Relaxed structures: P63/m Nb3S4(10-10) on Fm-3m TaN(100)

3 cells of Nb3S4(10-10) on 10 of TaN(100), with [0001] along [01-2]; the film is strained by +2.4% and −3.4% in the plane and +1.1% along its normal. The learned potential PET-MAD placed the film on the substrate, for up to three pairs of terminations. DFT then relaxed up to 6 Å on each side of the interface, with the rest of the substrate held and the rest of the film rigid, and the same atoms of each slab alone.

The interface (60 N, 36 Nb, 48 S and 60 Ta atoms), relaxed in r2SCAN+rVV10:
204
Lattice="3.1032 9.3095 0 -9.3095 3.1032 0 0 0 43.2" pbc="T T F"
N -6.484 3.003 7.24
N -3.381 3.003 7.24
N -0.277 3.003 7.24
N -6.484 6.106 7.24
N -3.381 6.106 7.24
N -0.277 6.106 7.24
N -6.484 9.209 7.24
N -3.381 9.209 7.24
N -0.277 9.209 7.24
N 2.826 9.209 7.24
Ta -1.831 1.448 7.601
Ta -8.037 4.551 7.601
Ta -4.934 4.551 7.601
Ta -1.831 4.551 7.601
Ta 1.272 4.551 7.601
Ta -4.934 7.654 7.601
Ta -1.831 7.654 7.601
Ta 1.272 7.654 7.601
Ta -4.934 10.757 7.601
Ta -1.831 10.757 7.601
Ta -6.444 3.025 9.527
Ta -3.341 3.025 9.527
Ta -0.238 3.025 9.527
Ta -6.444 6.128 9.527
Ta -3.341 6.128 9.527
Ta -0.238 6.128 9.527
Ta -6.444 9.231 9.527
Ta -3.341 9.231 9.527
Ta -0.238 9.231 9.527
Ta 2.865 9.231 9.527
N -1.789 1.476 9.778
N -7.995 4.58 9.778
N -4.892 4.58 9.778
N -1.789 4.58 9.778
N 1.314 4.58 9.778
N -4.892 7.683 9.778
N -1.789 7.683 9.778
N 1.314 7.683 9.778
N -4.892 10.786 9.778
N -1.789 10.786 9.778
N -6.507 3.011 11.781
N -3.404 3.011 11.781
N -0.301 3.011 11.781
N -6.507 6.114 11.781
N -3.404 6.114 11.781
N -0.301 6.114 11.781
N -6.507 9.217 11.781
N -3.404 9.217 11.781
N -0.301 9.217 11.781
N 2.802 9.217 11.781
Ta -1.844 1.462 11.993
Ta -8.05 4.565 11.993
Ta -4.947 4.565 11.993
Ta -1.844 4.565 11.993
Ta 1.259 4.565 11.993
Ta -4.947 7.668 11.993
Ta -1.844 7.668 11.993
Ta 1.259 7.668 11.993
Ta -4.947 10.771 11.993
Ta -1.844 10.771 11.993
Ta -6.544 3.043 14.005
Ta -3.164 3.033 13.989
Ta -0.414 3.057 13.998
Ta -6.237 6.147 14
Ta -0.079 6.144 14.006
Ta -3.408 6.181 14.006
Ta -6.587 9.235 13.998
Ta 3.026 9.231 14.005
Ta -3.16 9.281 13.976
Ta -0.301 9.263 13.99
N 1.341 4.409 14.137
N -7.991 4.776 14.057
N -4.833 1.624 14.229
N -4.816 4.464 14.195
N -1.767 4.752 14.24
N -1.727 7.604 14.216
N 1.353 7.836 14.219
N -4.863 7.864 14.17
N -4.865 10.651 14.179
N -1.745 1.36 14.256
N -6.498 2.861 16.15
Ta -7.794 4.568 16.141
N -0.145 2.999 16.244
N -0.229 6.28 16.241
N -6.38 9.125 16.191
N -3.362 9.334 16.212
N 2.971 9.335 16.234
N -3.301 3.071 16.28
Ta 1.282 4.686 16.3
N -3.366 6.008 16.284
N -6.395 6.256 16.274
Ta -4.729 7.671 16.333
N -0.193 9.19 16.295
Ta -5.008 4.532 16.378
Ta -1.877 7.683 16.413
Ta 1.469 7.695 16.422
Ta -5.029 10.731 16.387
Ta -1.748 10.806 16.443
Ta -1.735 1.464 16.479
Ta -1.697 4.597 16.45
N -8.025 4.541 18.228
Ta -6.289 3.167 18.294
Ta -3.236 2.927 18.399
Ta -0.254 3.02 18.391
Ta -3.149 6.095 18.424
Ta -0.238 6.085 18.353
N -4.863 7.753 18.425
Ta -3.119 9.212 18.367
Ta -6.594 9.255 18.403
Ta -0.186 9.263 18.393
N 1.318 4.522 18.45
Ta -6.476 6.06 18.504
Ta 2.809 9.221 18.463
N -4.786 10.809 18.476
N -4.697 4.6 18.6
N -1.637 7.678 18.725
N 1.241 7.68 18.693
N -1.733 1.456 18.828
N -1.76 4.532 18.819
N -1.745 10.811 18.81
Nb -4.591 7.905 20.571
Nb -3.68 11.033 20.594
Nb -5.484 4.798 20.679
S -7.826 5.669 20.885
S -6.885 8.817 20.959
S -5.962 11.926 21.021
S -5.071 2.826 22.008
S -3.937 6.062 22.043
S -3.008 9.129 21.977
Nb -7.41 3.747 22.412
Nb -6.335 6.875 22.428
Nb -5.356 9.969 22.458
S -0.164 1.369 23.877
S 0.878 4.457 23.871
S 1.889 7.561 23.888
S -6.22 5.086 24.285
S -5.182 8.192 24.303
S -4.16 11.305 24.308
S -2.627 3.887 24.411
S -1.582 6.996 24.422
S -0.553 10.088 24.419
Nb -4.856 2.897 24.65
Nb -2.788 9.115 24.642
Nb -3.809 6.019 24.656
Nb -0.329 3.137 25.548
Nb 1.739 9.346 25.55
Nb 0.704 6.23 25.551
Nb -7.987 3.958 25.816
Nb -6.949 7.05 25.817
Nb -5.921 10.159 25.82
Nb -3.457 4.173 26.759
Nb -2.423 7.276 26.759
Nb -1.388 10.379 26.759
S -5.703 3.187 26.958
S -4.669 6.29 26.958
S -3.634 9.393 26.958
S -2.09 2.003 27.077
S -1.055 5.106 27.077
S -0.021 8.21 27.077
S -8.151 5.729 27.486
S -7.117 8.832 27.486
S -6.082 11.935 27.486
Nb -0.922 3.334 28.947
Nb 0.112 6.437 28.947
Nb 1.147 9.54 28.947
S -3.255 4.113 29.385
S -2.22 7.216 29.385
S -1.186 10.319 29.385
S -0.377 1.437 30.391
S 0.657 4.54 30.391
S 1.691 7.643 30.391
Nb -2.709 2.218 30.831
Nb -1.675 5.321 30.831
Nb -0.64 8.424 30.831
S -4.738 2.894 32.382
S -3.704 5.997 32.382
S -2.669 9.1 32.382
S -1.464 3.524 32.692
S -7.136 5.416 32.69
S -0.43 6.627 32.692
S -6.101 8.519 32.69
S 0.604 9.73 32.692
S -5.067 11.622 32.69
Nb -0.096 1.345 32.939
Nb 0.938 4.448 32.939
Nb 1.972 7.551 32.939
Nb -4.898 4.669 34.074
Nb -3.864 7.772 34.074
Nb -2.829 10.875 34.074
Nb -3.182 2.376 34.228
Nb -2.147 5.479 34.228
Nb -1.113 8.582 34.228
Nb -7.895 5.673 34.952
Nb -6.86 8.776 34.952
Nb -5.826 11.88 34.952
S -0.797 1.582 35.352
S 0.238 4.685 35.352
S 1.272 7.789 35.352
S -6.686 3.543 35.594
S -5.652 6.646 35.594
S -4.618 9.75 35.594
S -3.316 4.144 35.877
S -2.282 7.248 35.877
S -1.248 10.351 35.877

The slab of Fm-3m TaN(100) alone (60 N and 60 Ta atoms), relaxed in r2SCAN+rVV10:
120
Lattice="3.1032 9.3095 0 -9.3095 3.1032 0 0 0 25.6" pbc="T T F"
N -6.484 3.003 7.047
N -3.381 3.003 7.047
N -0.277 3.003 7.047
N -6.484 6.106 7.047
N -3.381 6.106 7.047
N -0.277 6.106 7.047
N -6.484 9.209 7.047
N -3.381 9.209 7.047
N -0.277 9.209 7.047
N 2.826 9.209 7.047
Ta -1.831 1.448 7.408
Ta -8.037 4.551 7.408
Ta -4.934 4.551 7.408
Ta -1.831 4.551 7.408
Ta 1.272 4.551 7.408
Ta -4.934 7.654 7.408
Ta -1.831 7.654 7.408
Ta 1.272 7.654 7.408
Ta -4.934 10.757 7.408
Ta -1.831 10.757 7.408
Ta -6.444 3.025 9.333
Ta -3.341 3.025 9.333
Ta -0.238 3.025 9.333
Ta -6.444 6.128 9.333
Ta -3.341 6.128 9.333
Ta -0.238 6.128 9.333
Ta -6.444 9.231 9.333
Ta -3.341 9.231 9.333
Ta -0.238 9.231 9.333
Ta 2.865 9.231 9.333
N -1.789 1.476 9.584
N -7.995 4.58 9.584
N -4.892 4.58 9.584
N -1.789 4.58 9.584
N 1.314 4.58 9.584
N -4.892 7.683 9.584
N -1.789 7.683 9.584
N 1.314 7.683 9.584
N -4.892 10.786 9.584
N -1.789 10.786 9.584
N -6.507 3.011 11.588
N -3.404 3.011 11.588
N -0.301 3.011 11.588
N -6.507 6.114 11.588
N -3.404 6.114 11.588
N -0.301 6.114 11.588
N -6.507 9.217 11.588
N -3.404 9.217 11.588
N -0.301 9.217 11.588
N 2.802 9.217 11.588
Ta -1.844 1.462 11.799
Ta -8.05 4.565 11.799
Ta -4.947 4.565 11.799
Ta -1.844 4.565 11.799
Ta 1.259 4.565 11.799
Ta -4.947 7.668 11.799
Ta -1.844 7.668 11.799
Ta 1.259 7.668 11.799
Ta -4.947 10.771 11.799
Ta -1.844 10.771 11.799
Ta -6.257 3.028 13.793
Ta -3.455 3.03 13.807
Ta -0.05 3.028 13.793
Ta -6.558 6.133 13.807
Ta -3.154 6.131 13.793
Ta -0.352 6.133 13.807
Ta -6.257 9.234 13.793
Ta -3.455 9.236 13.807
Ta -0.05 9.234 13.793
Ta 2.751 9.236 13.807
N -1.752 1.623 14.008
N -7.952 4.434 14.006
N -1.746 4.434 14.006
N -4.856 4.726 14.008
N 1.351 4.726 14.008
N -4.849 7.537 14.006
N 1.357 7.537 14.006
N -1.752 7.829 14.008
N -1.746 10.64 14.006
N -4.856 10.932 14.008
N -6.297 3.04 16.031
N -3.459 3.006 16.031
N -0.091 3.04 16.031
N -6.562 6.109 16.031
N -3.194 6.143 16.031
N -0.356 6.109 16.031
N -6.297 9.247 16.031
N -3.459 9.212 16.031
N -0.091 9.246 16.031
N 2.747 9.212 16.031
Ta -1.759 1.604 16.204
Ta -7.994 4.444 16.203
Ta -1.788 4.444 16.203
Ta -4.862 4.707 16.204
Ta 1.344 4.707 16.204
Ta -4.891 7.547 16.203
Ta 1.316 7.547 16.203
Ta -1.759 7.81 16.204
Ta -1.788 10.65 16.203
Ta -4.862 10.914 16.204
Ta -6.399 3.031 18.137
Ta -3.262 3.033 18.133
Ta -0.193 3.031 18.137
Ta -6.365 6.137 18.133
Ta -3.296 6.135 18.137
Ta -0.159 6.137 18.133
Ta -6.399 9.238 18.137
Ta -3.262 9.24 18.133
Ta -0.193 9.238 18.137
Ta 2.944 9.24 18.133
N -1.729 1.463 18.531
N -7.935 4.603 18.528
N -4.832 4.566 18.531
N -1.729 4.603 18.528
N 1.374 4.566 18.531
N -4.832 7.706 18.528
N -1.729 7.669 18.531
N 1.375 7.706 18.528
N -4.832 10.772 18.531
N -1.729 10.809 18.528

The strained slab of P63/m Nb3S4(10-10) alone (36 Nb and 48 S atoms), relaxed in r2SCAN+rVV10:
84
Lattice="3.1032 9.3095 0 -9.3095 3.1032 0 0 0 28.8" pbc="T T F"
Nb -5.615 4.892 6.789
Nb -4.58 7.995 6.789
Nb -3.546 11.098 6.789
S -7.854 5.638 6.984
S -6.819 8.742 6.984
S -5.785 11.845 6.984
S -4.957 2.949 8.086
S -3.923 6.052 8.086
S -2.888 9.155 8.086
Nb -7.346 3.745 8.487
Nb -6.311 6.848 8.487
Nb -5.277 9.951 8.487
S -0.108 1.335 9.996
S 0.927 4.439 9.996
S 1.961 7.542 9.996
S -6.162 5.073 10.417
S -5.128 8.176 10.417
S -4.093 11.279 10.417
S -2.569 3.878 10.532
S -1.535 6.981 10.532
S -0.501 10.084 10.532
Nb -4.799 2.897 10.773
Nb -3.765 6 10.773
Nb -2.731 9.103 10.773
Nb -0.272 3.114 11.665
Nb 0.762 6.217 11.665
Nb 1.797 9.32 11.665
Nb -7.927 3.935 11.942
Nb -6.893 7.039 11.942
Nb -5.858 10.142 11.942
Nb -3.402 4.156 12.88
Nb -2.367 7.259 12.88
Nb -1.333 10.362 12.88
S -5.648 3.17 13.078
S -4.613 6.273 13.078
S -3.579 9.376 13.078
S -2.034 1.986 13.198
S -1 5.089 13.198
S 0.035 8.193 13.198
S -8.095 5.712 13.606
S -7.061 8.815 13.606
S -6.027 11.918 13.606
Nb -0.867 3.317 15.067
Nb 0.168 6.42 15.067
Nb 1.202 9.523 15.067
S -3.199 4.096 15.505
S -2.165 7.199 15.505
S -1.131 10.302 15.505
S -0.322 1.42 16.511
S 0.713 4.523 16.511
S 1.747 7.626 16.511
Nb -2.654 2.201 16.951
Nb -1.619 5.304 16.951
Nb -0.585 8.407 16.951
S -4.682 2.876 18.502
S -3.648 5.98 18.502
S -2.614 9.083 18.502
S -1.409 3.507 18.812
S -7.08 5.399 18.81
S -0.374 6.61 18.812
S -6.046 8.502 18.81
S 0.66 9.713 18.812
S -5.011 11.605 18.81
Nb -0.041 1.328 19.06
Nb 0.994 4.431 19.06
Nb 2.028 7.534 19.06
Nb -4.842 4.652 20.194
Nb -3.808 7.755 20.194
Nb -2.774 10.858 20.194
Nb -3.126 2.359 20.349
Nb -2.091 5.462 20.349
Nb -1.057 8.565 20.349
Nb -7.839 5.656 21.073
Nb -6.805 8.759 21.073
Nb -5.77 11.863 21.073
S -0.741 1.565 21.472
S 0.293 4.668 21.472
S 1.328 7.771 21.472
S -6.631 3.526 21.715
S -5.596 6.629 21.715
S -4.562 9.732 21.715
S -3.261 4.127 21.997
S -2.226 7.231 21.997
S -1.192 10.334 21.997

The interface (60 N, 36 Nb, 48 S and 60 Ta atoms), relaxed in r2SCAN+rVV10:
204
Lattice="3.1032 9.3095 0 -9.3095 3.1032 0 0 0 43.2" pbc="T T F"
N -6.484 3.003 7.248
N -3.381 3.003 7.248
N -0.277 3.003 7.248
N -6.484 6.106 7.248
N -3.381 6.106 7.248
N -0.277 6.106 7.248
N -6.484 9.209 7.248
N -3.381 9.209 7.248
N -0.277 9.209 7.248
N 2.826 9.209 7.248
Ta -1.831 1.448 7.61
Ta -8.037 4.551 7.61
Ta -4.934 4.551 7.61
Ta -1.831 4.551 7.61
Ta 1.272 4.551 7.61
Ta -4.934 7.654 7.61
Ta -1.831 7.654 7.61
Ta 1.272 7.654 7.61
Ta -4.934 10.757 7.61
Ta -1.831 10.757 7.61
Ta -6.444 3.025 9.535
Ta -3.341 3.025 9.535
Ta -0.238 3.025 9.535
Ta -6.444 6.128 9.535
Ta -3.341 6.128 9.535
Ta -0.238 6.128 9.535
Ta -6.444 9.231 9.535
Ta -3.341 9.231 9.535
Ta -0.238 9.231 9.535
Ta 2.865 9.231 9.535
N -1.789 1.476 9.786
N -7.995 4.58 9.786
N -4.892 4.58 9.786
N -1.789 4.58 9.786
N 1.314 4.58 9.786
N -4.892 7.683 9.786
N -1.789 7.683 9.786
N 1.314 7.683 9.786
N -4.892 10.786 9.786
N -1.789 10.786 9.786
N -6.507 3.011 11.79
N -3.404 3.011 11.79
N -0.301 3.011 11.79
N -6.507 6.114 11.79
N -3.404 6.114 11.79
N -0.301 6.114 11.79
N -6.507 9.217 11.79
N -3.404 9.217 11.79
N -0.301 9.217 11.79
N 2.802 9.217 11.79
Ta -1.844 1.462 12.001
Ta -8.05 4.565 12.001
Ta -4.947 4.565 12.001
Ta -1.844 4.565 12.001
Ta 1.259 4.565 12.001
Ta -4.947 7.668 12.001
Ta -1.844 7.668 12.001
Ta 1.259 7.668 12.001
Ta -4.947 10.771 12.001
Ta -1.844 10.771 12.001
Ta -6.293 2.994 14.007
Ta -0.051 3.044 14.013
Ta -3.423 3.068 14.032
Ta -6.585 6.108 14.023
Ta -3.15 6.123 13.982
Ta -0.214 6.132 14.006
Ta -6.28 9.183 14.022
Ta -3.447 9.182 14.008
Ta -0.017 9.243 14.01
Ta 2.78 9.266 14.021
N -4.897 4.722 14.141
N -1.726 10.634 14.14
N -1.729 1.651 14.196
N -1.688 4.483 14.195
N -4.861 7.49 14.175
N 1.417 7.569 14.236
N -1.696 7.786 14.174
N -4.882 10.887 14.176
N -7.959 4.447 14.287
N 1.372 4.683 14.333
N -3.354 2.846 16.194
N -6.294 3.127 16.204
N -3.315 6.223 16.158
N -3.436 9.134 16.16
N -0.257 9.221 16.195
N -0.193 3.008 16.321
Ta -4.658 4.592 16.304
N -6.377 6.075 16.27
N -0.266 6.093 16.276
N 2.952 9.194 16.307
N -6.405 9.337 16.253
Ta -1.924 10.688 16.315
Ta -1.75 1.416 16.405
Ta -1.876 4.523 16.395
Ta -4.984 7.695 16.379
Ta -1.81 7.705 16.381
Ta -4.727 10.845 16.403
Ta -7.893 4.548 16.549
Ta 1.302 7.654 16.463
Ta 1.382 4.599 16.571
Ta -3.277 3.061 18.383
N -4.87 4.534 18.407
Ta -3.154 6.099 18.388
Ta -3.043 9.181 18.388
Ta -0.052 9.23 18.361
N -1.677 10.84 18.392
Ta -6.57 2.938 18.461
Ta -0.121 3.179 18.519
Ta -6.445 5.982 18.519
Ta 0.039 6.178 18.488
N -4.709 7.54 18.474
N -1.553 7.61 18.514
Ta -6.173 9.043 18.52
Ta 2.749 9.336 18.487
N -4.842 10.64 18.507
N -1.716 1.621 18.582
N -1.637 4.632 18.576
N 1.537 7.659 18.7
N -8.069 4.552 18.872
N 1.495 4.578 18.942
S -3.908 3.066 20.833
S -2.145 9.265 20.806
S -3.08 6.18 20.865
S -7.283 2.491 21.041
S -5.416 8.728 21.04
S -6.314 5.628 21.062
S -0.599 3.597 21.206
S 0.354 6.747 21.226
S 1.499 9.815 21.22
Nb -8.639 4.588 21.504
Nb -7.695 7.733 21.543
Nb -6.673 10.789 21.554
Nb -0.862 10.59 22.43
Nb -2.884 4.44 22.503
Nb -1.921 7.537 22.485
Nb -5.592 3.627 22.6
Nb -4.633 6.728 22.661
Nb -3.6 9.833 22.657
Nb -0.794 0.269 23.579
Nb 0.228 3.349 23.586
Nb 1.238 6.468 23.612
S -7.864 4.345 23.812
S -6.864 7.459 23.84
S -5.827 10.557 23.841
S -2.189 2.436 23.928
S -0.129 8.662 23.935
S -1.152 5.558 23.954
S -5.474 1.852 24.296
S -4.457 4.952 24.332
S -3.44 8.065 24.352
Nb -2.346 4.228 25.787
Nb -1.312 7.332 25.787
Nb -0.278 10.435 25.787
S -1.047 0.349 26.225
S -0.013 3.452 26.225
S 1.022 6.555 26.225
S -3.92 3.038 27.231
S -2.886 6.141 27.231
S -1.851 9.244 27.231
Nb -1.586 2.263 27.671
Nb -0.552 5.367 27.671
Nb 0.483 8.47 27.671
S 0.51 1.577 29.131
S 1.544 4.68 29.131
S 2.579 7.783 29.131
S -2.75 0.921 29.536
S -1.716 4.024 29.536
S -0.682 7.127 29.536
S -6.351 2.145 29.659
S -5.317 5.249 29.659
S -4.282 8.352 29.659
Nb -4.113 3.114 29.859
Nb -3.079 6.217 29.859
Nb -2.044 9.32 29.859
Nb -8.628 2.896 30.798
Nb -7.593 5.999 30.798
Nb -6.559 9.102 30.798
Nb -0.982 2.069 31.06
Nb 0.052 5.172 31.06
Nb 1.087 8.276 31.06
Nb -5.497 1.852 31.981
Nb -4.462 4.955 31.981
Nb -3.428 8.058 31.981
S -3.253 2.828 32.18
S -2.219 5.931 32.18
S -1.185 9.034 32.18
S -6.864 4.031 32.312
S -5.83 7.134 32.312
S -4.795 10.237 32.312
S -0.81 0.289 32.734
S 0.225 3.392 32.734
S 1.259 6.495 32.734
Nb -8.028 2.698 34.203
Nb -6.994 5.801 34.203
Nb -5.959 8.904 34.203
S -5.654 1.902 34.594
S -4.62 5.005 34.594
S -3.585 8.108 34.594
S -8.521 4.585 35.717
S -7.487 7.688 35.717
S -6.452 10.792 35.717
Nb -6.303 3.843 35.936
Nb -5.269 6.947 35.936
Nb -4.235 10.05 35.936

The strained slab of P63/m Nb3S4(10-10) alone (36 Nb and 48 S atoms), relaxed in r2SCAN+rVV10:
84
Lattice="3.1032 9.3095 0 -9.3095 3.1032 0 0 0 28.8" pbc="T T F"
S -4.259 3.092 6.792
S -3.225 6.195 6.791
S -2.19 9.298 6.791
S -6.542 5.577 7.067
S -5.507 8.68 7.067
S -4.473 11.783 7.067
S -0.656 3.615 7.293
S 0.378 6.718 7.293
S 1.412 9.822 7.293
Nb -8.785 4.601 7.705
Nb -7.75 7.704 7.705
Nb -6.716 10.807 7.705
Nb -2.999 4.396 8.449
Nb -1.965 7.499 8.45
Nb -0.931 10.602 8.449
Nb -5.834 3.617 8.596
Nb -4.8 6.72 8.596
Nb -3.765 9.824 8.596
Nb 0.072 3.373 9.708
Nb 1.106 6.476 9.708
Nb 2.141 9.579 9.708
S -2.336 2.451 9.98
S -8.022 4.347 10.013
S -1.302 5.554 9.981
S -6.988 7.45 10.013
S -0.267 8.658 9.98
S -5.954 10.553 10.013
S -4.555 4.914 10.281
S -3.521 8.017 10.281
S -2.486 11.12 10.281
Nb -2.549 4.244 11.848
Nb -1.515 7.347 11.848
Nb -0.481 10.45 11.848
S -0.216 3.468 12.286
S 0.819 6.571 12.286
S 1.853 9.674 12.286
S -4.123 3.054 13.291
S -3.089 6.157 13.291
S -2.054 9.26 13.291
Nb -1.789 2.279 13.732
Nb -0.755 5.382 13.732
Nb 0.28 8.485 13.732
S 0.307 1.593 15.192
S 1.341 4.696 15.192
S 2.376 7.799 15.192
S -1.919 4.04 15.597
S -0.885 7.143 15.597
S 0.15 10.246 15.597
S -5.52 5.264 15.72
S -4.486 8.368 15.72
S -3.451 11.471 15.72
Nb -4.316 3.13 15.92
Nb -3.282 6.233 15.92
Nb -2.247 9.336 15.92
Nb -7.796 6.015 16.859
Nb -6.762 9.118 16.859
Nb -5.728 12.221 16.859
Nb -1.185 2.085 17.121
Nb -0.151 5.188 17.121
Nb 0.883 8.291 17.121
Nb -4.665 4.971 18.041
Nb -3.631 8.074 18.041
Nb -2.597 11.177 18.041
S -3.457 2.844 18.241
S -2.422 5.947 18.241
S -1.388 9.05 18.241
S -7.067 4.046 18.372
S -6.033 7.149 18.372
S -4.998 10.253 18.372
S 0.022 3.408 18.794
S 1.056 6.511 18.794
S 2.09 9.614 18.794
Nb -7.197 5.817 20.264
Nb -6.163 8.92 20.264
Nb -5.128 12.023 20.264
S -4.823 5.021 20.655
S -3.788 8.124 20.655
S -2.754 11.227 20.655
S -8.724 4.601 21.777
S -7.69 7.704 21.777
S -6.655 10.807 21.777
Nb -6.507 3.859 21.996
Nb -5.472 6.962 21.996
Nb -4.438 10.066 21.996
